Pd3InSn2 (P6/mmm)

Pd3InSn2 was built from Ni3InSn2 (P6/mmm; itself a constructed crystal) by replacing Ni by Pd.

PBEsol: plane-wave DFT (VASP), gave the structure
HSE06: hybrid DFT (VASP), at the PBEsol geometry
MACE-MPA-0: machine-learned potential, relaxed for itself
r2SCAN-L: meta-GGA DFT (VASP), relaxed for itself

Computing times, on virtual CPUs of a shared Intel Xeon server
Method | k-points | One run
PBEsol (VASP) | 9×9×9 | not given
r2SCAN-L (VASP) | 9×9×9 | not given
HSE06 (VASP) | 8×8×8 | not given
RPA@r2SCAN (VASP) | n/a | not given
MACE-MPA-0 | n/a | under 1 s on 1 CPU
PBEsol+DMFT (w2dynamics) | 12×10×10 | 5.8 min on 8 CPUs
One run is the wall time to compute the 6-atom cell from scratch, at fixed geometry with those k-points, plus any analysis of its bands, orbitals and charges, which differs between methods. HSE06 (VASP) takes its exact exchange from every second k-point along each axis. The RPA's time for a cell covers about twenty starts of its program, on the primitive cell and several k-meshes, which count as one run. DMFT's k-points and times are for primitive cells, which can have fewer atoms, and one run covers its bands and all the iterations of its loop.

HSE06 tends to make a metal's bands too wide and its moments too large, so a GGA is often nearer to measurement. r2SCAN-L is an orbital-free form of r2SCAN, which takes the density's Laplacian in place of the kinetic energy density. The density of states is a broadened average over interpolated bands, and can be 20% or more from the value at the Fermi level itself.

Property | Method and value
Formation energy (eV/atom) | PBEsol gives −0.516, MACE-MPA-0 gives −0.478
Volume per atom (Å³) | PBEsol gives 20.04, MACE-MPA-0 gives 21.18, r2SCAN-L gives 20.84
Bulk modulus (GPa) | PBEsol gives 120, MACE-MPA-0 gives 88
Density of states at E_F (states/eV per atom) | PBEsol gives 0.28, HSE06 gives 0.19, r2SCAN-L gives 0.29
Shear modulus (GPa) | PBEsol gives 45, MACE-MPA-0 gives 36
Debye temperature from elasticity (K) | PBEsol gives 272, MACE-MPA-0 gives 243
Highest phonon at Γ (cm⁻¹) | PBEsol gives 236, MACE-MPA-0 gives 202

It has no band gap in PBEsol. It has none in HSE06 either. Dynamical mean-field theory (PBEsol+DMFT in w2dynamics; U = 5.1 eV and J = 0.7 eV on Pd d) describes the paramagnet at 600 K. Such results depend on U and J. The paramagnet is a Fermi liquid. It has a mass enhancement of 1.0 and no large unscreened d moment.

At 0 K, PBEsol finds no imaginary vibration at the zone centre. The RPA's numerical error is about 5 meV per atom in a crystal with a clear gap and 15 in one without, or at times three times that, so it doesn't resolve smaller differences. In RPA@r2SCAN (VASP), at the PBEsol geometry and so with some strain energy, this crystal's formation energy from the elements is −0.539 eV/atom.

The crystal is hexagonal (P6/mmm). Its primitive cell in POSCAR format:
Pd3InSn2
1.0
5.6087 0 0
-2.8043 4.8573 0
0 0 4.4128
Pd In Sn
3 1 2
Direct
0.5 0 0
0.5 0.5 0
0 0.5 0
0 0 0
0.3333 0.6667 0.5
0.6667 0.3333 0.5